Relaxed surfaces of Ta3S6In2 (P-62m)

Miller indices refer to the conventional cell with roughly a = 5.8 Å, c = 8.0 Å. A slab's termination, or an adsorbate's site, needn't be the most stable one. Unless it was free, the lattice is the bulk crystal's, which may come from another functional.

A (0001) slab (4 In, 12 S and 6 Ta atoms), relaxed in r2SCAN with the first 8 atoms held:
22
Lattice="5.8016 0 0 -2.9008 5.0243 0 0 0 28.4691" pbc="T T F"
In 2.901 1.675 13.005
In 0 3.35 13.005
S 1.928 0 15.464
S -0.964 1.67 15.464
S 1.937 3.355 15.464
Ta 0 0 17.012
Ta 2.901 1.675 17.012
Ta 0 3.35 17.012
S 1.935 0 7.53
S -0.967 1.676 7.53
S 1.933 3.349 7.53
Ta 0 0 9.053
Ta 2.901 1.675 9.056
Ta 0 3.35 9.056
S 1.927 0 10.619
S -0.964 1.669 10.619
S 1.937 3.355 10.619
S 1.911 0 18.583
S -0.956 1.655 18.583
S 1.945 3.369 18.583
In 2.901 1.675 20.651
In 0 3.35 20.651
